Relaxed structures from a DFT study of SiHN(C(CH3)(NCH3))(CH3) adsorbed on Ru(10-15)

They can include metastable forms and reference structures, such as a clean host or a free molecule. Learned potentials proposed many of the starting structures, and made any amorphous part.

A slab (C4H10N2Ru80Si), relaxed in rev-vdW-DF2 with the first 40 atoms held:
97
Lattice="12.5651 0 0 -1.1695 10.7792 0 0 0 25" pbc="T T F"
Ru 6.883 0.747 6
Ru 6.591 3.442 6
Ru 6.299 6.136 6
Ru 6.006 8.831 6
Ru 0.308 0.034 6.134
Ru 0.016 2.728 6.134
Ru -0.276 5.423 6.134
Ru -0.569 8.118 6.134
Ru 4.544 1.856 6.803
Ru 4.252 4.551 6.803
Ru 3.96 7.246 6.803
Ru 3.667 9.941 6.803
Ru 10.535 1.143 6.937
Ru 10.242 3.838 6.937
Ru 9.95 6.533 6.937
Ru 9.657 9.227 6.937
Ru 2.498 0.271 7.607
Ru 2.205 2.966 7.607
Ru 1.913 5.661 7.607
Ru 1.621 8.355 7.607
Ru 8.196 2.252 7.741
Ru 7.903 4.947 7.741
Ru 7.611 7.642 7.741
Ru 7.318 10.337 7.741
Ru 0.159 1.381 8.411
Ru -0.134 4.075 8.411
Ru -0.426 6.77 8.411
Ru -0.718 9.465 8.411
Ru 6.149 0.667 8.544
Ru 5.857 3.362 8.544
Ru 5.564 6.057 8.544
Ru 5.272 8.752 8.544
Ru 10.385 2.49 9.214
Ru 10.092 5.185 9.214
Ru 9.8 7.88 9.214
Ru 9.508 10.574 9.214
Ru 3.81 1.777 9.348
Ru 3.518 4.471 9.348
Ru 3.225 7.166 9.348
Ru 2.933 9.861 9.348
Ru 8.328 0.917 9.998
Ru 8.055 3.6 10.007
Ru 7.746 6.283 9.998
Ru 7.457 8.988 10.013
Ru 1.762 0.19 10.117
Ru 1.472 2.89 10.112
Ru 1.183 5.58 10.104
Ru 0.886 8.279 10.127
Ru 5.998 2.019 10.801
Ru 5.71 4.709 10.802
Ru 5.422 7.41 10.804
Ru 5.127 10.096 10.806
Ru 11.982 1.283 10.949
Ru 11.672 3.998 10.94
Ru 11.386 6.687 10.94
Ru 11.097 9.388 10.94
Ru 3.916 0.427 11.65
Ru 3.633 3.12 11.649
Ru 3.338 5.806 11.646
Ru 3.044 8.516 11.642
Ru 9.628 2.412 11.729
Ru 9.334 5.095 11.737
Ru 9.045 7.745 11.725
Ru 8.749 10.553 11.701
Ru 1.615 1.56 12.317
Ru 1.275 4.235 12.324
Ru 1.018 6.909 12.32
Ru 0.684 9.623 12.343
Ru 7.538 0.839 12.474
Ru 7.261 3.517 12.473
Ru 6.955 6.189 12.476
Ru 6.713 8.911 12.57
Ru 11.892 2.677 13.084
Ru 11.612 5.351 13.091
Ru 11.324 8.014 13.1
Ru 5.312 1.939 13.232
Ru 5.02 4.636 13.234
Ru 4.722 7.289 13.238
Ru 4.422 10.065 13.241
Ru 10.995 10.742 13.189
Si 9.123 9.198 13.648
H 5.555 8.786 14.076
N 12.042 0.083 15.263
H 1.383 0.943 15.276
N 9.002 9.485 15.424
H 7.491 8.058 15.584
C 0.532 0.835 15.958
C 9.906 10.319 15.998
H 0.194 1.849 16.237
C 7.978 8.808 16.221
H 7.197 9.507 16.563
H 0.881 0.309 16.862
H 8.418 8.294 17.089
C 9.799 10.597 17.472
H 11.338 0.82 17.711
H 8.76 10.522 17.812
H 10.394 9.871 18.051

A slab (C4H10N2Ru80Si), relaxed in rev-vdW-DF2 with the first 40 atoms held:
97
Lattice="12.5651 0 0 -1.1695 10.7792 0 0 0 25" pbc="T T F"
Ru 6.883 0.747 6
Ru 6.591 3.442 6
Ru 6.299 6.136 6
Ru 6.006 8.831 6
Ru 0.308 0.034 6.134
Ru 0.016 2.728 6.134
Ru -0.276 5.423 6.134
Ru -0.569 8.118 6.134
Ru 4.544 1.856 6.803
Ru 4.252 4.551 6.803
Ru 3.96 7.246 6.803
Ru 3.667 9.941 6.803
Ru 10.535 1.143 6.937
Ru 10.242 3.838 6.937
Ru 9.95 6.533 6.937
Ru 9.657 9.227 6.937
Ru 2.498 0.271 7.607
Ru 2.205 2.966 7.607
Ru 1.913 5.661 7.607
Ru 1.621 8.355 7.607
Ru 8.196 2.252 7.741
Ru 7.903 4.947 7.741
Ru 7.611 7.642 7.741
Ru 7.318 10.337 7.741
Ru 0.159 1.381 8.411
Ru -0.134 4.075 8.411
Ru -0.426 6.77 8.411
Ru -0.718 9.465 8.411
Ru 6.149 0.667 8.544
Ru 5.857 3.362 8.544
Ru 5.564 6.057 8.544
Ru 5.272 8.752 8.544
Ru 10.385 2.49 9.214
Ru 10.092 5.185 9.214
Ru 9.8 7.88 9.214
Ru 9.508 10.574 9.214
Ru 3.81 1.777 9.348
Ru 3.518 4.471 9.348
Ru 3.225 7.166 9.348
Ru 2.933 9.861 9.348
Ru 8.352 0.902 10.01
Ru 8.051 3.599 10.008
Ru 7.77 6.294 10.009
Ru 7.466 8.993 10.012
Ru 1.77 0.206 10.108
Ru 1.476 2.892 10.13
Ru 1.187 5.583 10.122
Ru 0.878 8.273 10.104
Ru 6.005 2.015 10.795
Ru 5.71 4.709 10.794
Ru 5.407 7.396 10.805
Ru 5.108 10.107 10.809
Ru 11.961 1.298 10.931
Ru 11.669 3.982 10.914
Ru 11.383 6.696 10.941
Ru 11.078 9.377 10.939
Ru 3.931 0.44 11.648
Ru 3.632 3.119 11.648
Ru 3.084 8.506 11.562
Ru 9.63 2.416 11.743
Ru 9.348 5.1 11.726
Ru 3.346 5.811 11.655
Ru 9.024 7.789 11.73
Ru 8.748 10.485 11.756
Ru 1.556 1.557 12.326
Ru 1.266 4.225 12.326
Ru 1 6.898 12.373
Ru 0.678 9.693 12.369
Ru 7.556 0.824 12.476
Ru 7.254 3.512 12.474
Ru 6.969 6.206 12.473
Ru 6.672 8.903 12.485
Ru 11.878 2.656 13.079
Ru 11.575 5.356 13.125
Ru 10.961 10.77 13.088
Ru 5.32 1.94 13.231
Ru 5.033 4.63 13.229
Ru 11.323 8.043 13.168
Ru 4.75 7.312 13.26
Ru 4.447 10.023 13.299
Si 2.389 8.644 13.844
H 1.147 9.884 14.014
N 1.281 7.296 14.531
N 11.522 6.624 14.775
C -0.099 7.659 14.924
H 2.891 6.026 15.031
H 1.276 5.336 15.351
H 9.767 5.675 15.408
C 1.878 6.257 15.397
C 10.496 6.394 15.803
H 0.509 9.398 16.037
H 9.957 7.316 16.068
C -0.19 8.557 16.139
H 11.367 8.975 16.261
H 1.943 6.614 16.439
H 10.963 5.974 16.71
H 0.066 8.008 17.064

A slab (C4H10N2Ru80Si), relaxed in rev-vdW-DF2 with the first 40 atoms held:
97
Lattice="12.5651 0 0 -1.1695 10.7792 0 0 0 25" pbc="T T F"
Ru 6.883 0.747 6
Ru 6.591 3.442 6
Ru 6.299 6.136 6
Ru 6.006 8.831 6
Ru 0.308 0.034 6.134
Ru 0.016 2.728 6.134
Ru -0.276 5.423 6.134
Ru -0.569 8.118 6.134
Ru 4.544 1.856 6.803
Ru 4.252 4.551 6.803
Ru 3.96 7.246 6.803
Ru 3.667 9.941 6.803
Ru 10.535 1.143 6.937
Ru 10.242 3.838 6.937
Ru 9.95 6.533 6.937
Ru 9.657 9.227 6.937
Ru 2.498 0.271 7.607
Ru 2.205 2.966 7.607
Ru 1.913 5.661 7.607
Ru 1.621 8.355 7.607
Ru 8.196 2.252 7.741
Ru 7.903 4.947 7.741
Ru 7.611 7.642 7.741
Ru 7.318 10.337 7.741
Ru 0.159 1.381 8.411
Ru -0.134 4.075 8.411
Ru -0.426 6.77 8.411
Ru -0.718 9.465 8.411
Ru 6.149 0.667 8.544
Ru 5.857 3.362 8.544
Ru 5.564 6.057 8.544
Ru 5.272 8.752 8.544
Ru 10.385 2.49 9.214
Ru 10.092 5.185 9.214
Ru 9.8 7.88 9.214
Ru 9.508 10.574 9.214
Ru 3.81 1.777 9.348
Ru 3.518 4.471 9.348
Ru 3.225 7.166 9.348
Ru 2.933 9.861 9.348
Ru 8.346 0.905 10.007
Ru 8.059 3.605 10.008
Ru 7.754 6.293 10.029
Ru 7.475 8.991 10.006
Ru 1.765 0.187 10.119
Ru 1.476 2.878 10.117
Ru 1.164 5.582 10.121
Ru 0.886 8.274 10.121
Ru 6.001 2.023 10.789
Ru 5.704 4.7 10.79
Ru 5.408 7.409 10.804
Ru 5.125 10.098 10.797
Ru 11.965 1.301 10.932
Ru 11.672 3.996 10.928
Ru 11.39 6.687 10.933
Ru 11.089 9.379 10.932
Ru 3.366 5.82 11.518
Ru 3.912 0.443 11.64
Ru 3.631 3.127 11.637
Ru 3.039 8.518 11.635
Ru 8.747 10.494 11.746
Ru 9.613 2.409 11.758
Ru 9.321 5.104 11.768
Ru 9.03 7.796 11.758
Ru 1.566 1.522 12.336
Ru 0.693 9.617 12.334
Ru 1.29 4.199 12.376
Ru 1.007 6.929 12.416
Ru 7.542 0.828 12.467
Ru 7.286 3.502 12.462
Ru 6.926 6.191 12.497
Ru 6.705 8.91 12.48
Ru 11.873 2.654 13.078
Ru 11.539 5.339 13.084
Ru 11.288 8.041 13.079
Ru 11.005 10.737 13.076
Ru 5.314 1.931 13.217
Ru 4.42 10.065 13.225
Ru 4.919 4.648 13.346
Ru 4.679 7.344 13.258
Si 2.687 5.667 13.819
H 5.537 8.783 14.067
H 6.891 4.011 15.375
N 4.868 4.545 15.425
N 2.743 5.476 15.611
H 0.899 6.431 15.734
C 6.074 4.052 16.103
C 3.842 4.917 16.182
C 1.606 5.933 16.412
H 5.927 3.032 16.502
H 6.38 4.718 16.927
H 1.079 5.092 16.89
H 1.914 6.66 17.179
C 3.881 4.744 17.676
H 4.382 3.807 17.946
H 2.877 4.734 18.108
H 4.444 5.567 18.146
